Relaxed structures from a DFT study of Cu substituting for Si at the Σ5 (210)[001] symmetric tilt grain boundary in diamond-cubic Si

They can include metastable forms and reference structures, such as a clean host or a free molecule. Learned potentials proposed many of the starting structures, and made any amorphous part.

A periodic cell (CuSi143, net moment 1 μB), relaxed in r2SCAN:
144
Lattice="8.1664 6.0868 0 -8.1664 6.0868 0 0 0 29.2771" pbc="T T T"
Si 2.722 2.885 0.001
Si 0 8.972 0.002
Si -0.916 4.269 0.753
Si 4.527 4.274 0.756
Si 1.808 10.358 0.758
Si -7.695 6.155 1.107
Si -2.251 6.154 1.108
Si 3.191 6.157 1.106
Si 1.74 1.873 1.862
Si -0.981 7.96 1.864
Si 4.467 7.959 1.86
Si 0.368 3.64 2.58
Si -2.353 9.728 2.575
Si 3.096 9.726 2.581
Si 1.764 5.517 2.949
Si -3.674 5.515 2.953
Si 7.214 5.513 2.952
Si -5.034 7.32 3.646
Si 5.859 7.321 3.647
Si 0.411 7.324 3.652
Si -0.997 3.061 4.366
Si -3.725 9.15 4.352
Si 1.731 9.145 4.367
Si -2.35 4.928 4.837
Si 3.09 4.928 4.828
Si 0.373 11.008 4.833
Si -6.419 6.725 5.472
Si -0.977 6.732 5.48
Si 4.473 6.723 5.472
Si -2.344 8.547 6.138
Si 0.394 2.454 6.151
Si 3.124 8.541 6.153
Si -3.705 4.328 6.676
Si 1.735 4.329 6.666
Si -0.985 10.399 6.667
Si -5.083 6.13 7.32
Si 0.376 6.135 7.32
Si 5.821 6.123 7.311
Si -3.726 7.951 7.947
Si -0.993 1.854 7.959
Si 1.753 7.933 7.971
Si -2.326 3.729 8.489
Si 3.089 3.728 8.493
Si 0.385 9.79 8.485
Si -6.446 5.525 9.153
Si 4.486 5.515 9.157
Si -0.983 5.559 9.16
Si 0.348 1.25 9.799
Si -2.389 7.348 9.776
Si 3.127 7.32 9.799
Si -3.719 3.123 10.274
Si 1.671 3.129 10.278
Si -0.988 9.182 10.287
Si -5.066 4.926 10.964
Si 5.867 4.941 10.997
Si 0.359 4.97 11.023
Si -3.674 6.697 11.638
Si 1.824 6.695 11.676
Si 7.198 6.793 11.699
Si 3.076 2.48 11.998
Si -2.366 2.638 12.1
Si 0.395 8.546 12.057
Si 4.491 4.192 12.752
Si 1.745 10.342 12.784
Si -1.058 4.505 12.877
Si 3.245 6.018 13.536
Si -7.711 6.067 13.508
Cu -2.525 6.239 13.61
Si 1.796 1.861 13.836
Si -0.787 7.732 13.874
Si 4.533 7.942 13.881
Si -2.7 9.116 14.55
Si -0.029 3.275 14.626
Si 2.734 9.319 14.658
Si -4.519 7.781 15.337
Si -1.805 1.84 15.393
Si 0.974 7.888 15.423
Si 7.668 6.008 15.715
Si 2.295 5.997 15.755
Si -3.116 5.952 15.868
Si -1.731 10.221 16.428
Si 1.003 4.199 16.509
Si -4.454 4.193 16.556
Si -3.088 2.421 17.239
Si 2.362 2.398 17.184
Si -0.349 8.505 17.228
Si -7.229 6.631 17.574
Si 3.7 6.625 17.603
Si -1.759 6.656 17.674
Si 5.047 4.799 18.243
Si -5.869 4.844 18.312
Si -0.389 4.84 18.309
Si -1.721 3.024 19.015
Si 3.714 2.999 18.985
Si 0.996 9.104 19.02
Si -0.371 1.154 19.467
Si 2.361 7.239 19.475
Si -3.091 7.253 19.527
Si 6.417 5.431 20.086
Si -4.479 5.452 20.131
Si 0.979 5.45 20.132
Si -3.118 3.641 20.796
Si 2.329 3.631 20.78
Si -0.396 9.722 20.801
Si 0.977 1.77 21.308
Si 3.703 7.86 21.313
Si -1.746 7.869 21.35
Si 5.072 6.05 21.938
Si -5.821 6.062 21.971
Si -0.373 6.061 21.97
Si -1.747 4.26 22.609
Si 3.7 4.254 22.597
Si 0.976 10.346 22.611
Si -0.399 2.393 23.12
Si -3.123 8.486 23.149
Si 2.325 8.48 23.126
Si -4.48 6.674 23.813
Si 0.967 6.674 23.809
Si 6.41 6.667 23.789
Si -3.097 4.878 24.447
Si 2.349 4.876 24.437
Si -0.375 10.965 24.446
Si 0.988 3.015 24.906
Si -1.732 9.107 24.924
Si 3.711 9.103 24.91
Si -5.863 7.287 25.634
Si -0.416 7.286 25.633
Si 5.03 7.282 25.619
Si -7.219 5.485 26.326
Si -1.774 5.484 26.326
Si 3.67 5.483 26.319
Si -0.372 3.614 26.692
Si -3.096 9.702 26.703
Si 2.348 9.7 26.694
Si -1.749 1.853 27.408
Si -4.473 7.942 27.418
Si 0.972 7.942 27.418
Si -3.196 6.142 28.168
Si 2.249 6.143 28.163
Si 7.693 6.143 28.166
Si -4.534 4.261 28.515
Si 0.912 4.261 28.513
Si -1.811 10.351 28.519
Si -2.722 2.882 29.271
